Relaxed surfaces of Mg2BeZn3P4 (P-3m1)

Miller indices refer to the conventional cell with roughly a = 7.7 Å, c = 6.3 Å. A slab's termination, or an adsorbate's site, needn't be the most stable one. Unless it was free, the lattice is the bulk crystal's, which may come from another functional.

A (0001) slab with CO added as an adsorbate (Be4CMg8OP16Zn12), relaxed in r2SCAN with the first 28 atoms held:
42
Lattice="7.7203 0 0 -3.8601 6.686 0 0 0 25.533" pbc="T T F"
Zn 0 2.215 6.213
Zn -1.942 5.579 6.213
Zn 1.942 5.579 6.213
Be 3.86 2.229 6.312
P 2.022 1.167 6.549
P 5.698 1.167 6.549
P 3.86 4.351 6.549
P 0 4.457 6.579
Mg 0 0 8.337
Mg 3.86 0.012 8.298
Mg 1.94 3.337 8.298
Mg 5.78 3.337 8.298
P 0 2.326 9.895
P -1.846 5.523 9.895
P 1.846 5.523 9.895
P 3.86 2.229 9.971
Zn 1.923 1.11 10.663
Zn 5.797 1.11 10.663
Be 0 4.457 10.685
Zn 3.86 4.465 10.663
Be 3.86 2.229 12.348
Zn 0 2.221 12.37
Zn -1.937 5.576 12.37
Zn 1.937 5.576 12.37
P 2.014 1.163 13.138
P 5.706 1.163 13.138
P 3.86 4.36 13.138
P 0 4.457 13.062
Mg 7.718 -0.001 14.665
Mg -1.901 3.36 14.741
Mg 1.903 3.36 14.742
Mg 0.001 6.654 14.742
P 0.002 2.324 16.428
P -1.846 5.525 16.428
P 1.854 5.528 16.422
P 3.862 2.23 16.533
Zn 1.91 1.103 16.822
Zn 5.814 1.104 16.823
Zn 3.863 4.483 16.823
Be 0.002 4.458 16.964
C 0.008 4.465 18.704
O 0.013 4.473 19.836

A (0001) slab with CO added as an adsorbate (Be4CMg8OP16Zn12), relaxed in r2SCAN with the first 28 atoms held:
42
Lattice="7.7203 0 0 -3.8601 6.686 0 0 0 25.533" pbc="T T F"
Zn 0 2.215 6.213
Zn -1.942 5.579 6.213
Zn 1.942 5.579 6.213
Be 3.86 2.229 6.312
P 2.022 1.167 6.549
P 5.698 1.167 6.549
P 3.86 4.351 6.549
P 0 4.457 6.579
Mg 0 0 8.337
Mg 3.86 0.012 8.298
Mg 1.94 3.337 8.298
Mg 5.78 3.337 8.298
P 0 2.326 9.895
P -1.846 5.523 9.895
P 1.846 5.523 9.895
P 3.86 2.229 9.971
Zn 1.923 1.11 10.663
Zn 5.797 1.11 10.663
Be 0 4.457 10.685
Zn 3.86 4.465 10.663
Be 3.86 2.229 12.348
Zn 0 2.221 12.37
Zn -1.937 5.576 12.37
Zn 1.937 5.576 12.37
P 2.014 1.163 13.138
P 5.706 1.163 13.138
P 3.86 4.36 13.138
P 0 4.457 13.062
Mg 7.647 0.045 14.715
Mg -1.911 3.324 14.745
Mg 1.912 3.351 14.697
Mg 0.026 6.683 14.746
P 3.893 2.209 16.414
P 0.004 2.317 16.446
P 1.857 5.527 16.444
P -1.812 5.504 16.543
Be 0.029 4.442 16.708
Zn 1.935 1.105 16.782
Zn 3.871 4.458 16.78
Zn 5.82 1.107 17.095
C 5.546 1.081 19.175
O 5.145 1.069 20.23

A (0001) slab with CO added as an adsorbate (Be4CMg8OP16Zn12), relaxed in r2SCAN with the first 28 atoms held:
42
Lattice="7.7203 0 0 -3.8601 6.686 0 0 0 25.533" pbc="T T F"
Zn 0 2.215 6.213
Zn -1.942 5.579 6.213
Zn 1.942 5.579 6.213
Be 3.86 2.229 6.312
P 2.022 1.167 6.549
P 5.698 1.167 6.549
P 3.86 4.351 6.549
P 0 4.457 6.579
Mg 0 0 8.337
Mg 3.86 0.012 8.298
Mg 1.94 3.337 8.298
Mg 5.78 3.337 8.298
P 0 2.326 9.895
P -1.846 5.523 9.895
P 1.846 5.523 9.895
P 3.86 2.229 9.971
Zn 1.923 1.11 10.663
Zn 5.797 1.11 10.663
Be 0 4.457 10.685
Zn 3.86 4.465 10.663
Be 3.86 2.229 12.348
Zn 0 2.221 12.37
Zn -1.937 5.576 12.37
Zn 1.937 5.576 12.37
P 2.014 1.163 13.138
P 5.706 1.163 13.138
P 3.86 4.36 13.138
P 0 4.457 13.062
Mg 0.003 0.002 14.696
Mg 1.919 3.346 14.737
Mg -1.915 3.352 14.732
Mg -0.003 6.675 14.737
P 3.853 2.225 16.471
P 0 2.339 16.474
P -1.834 5.517 16.474
P 1.842 5.521 16.488
Be 0.003 4.459 16.718
Zn 1.91 1.103 16.841
Zn 5.803 1.112 16.816
Zn 3.865 4.47 16.816
C 3.706 6.597 19.862
O 3.08 6.243 20.729
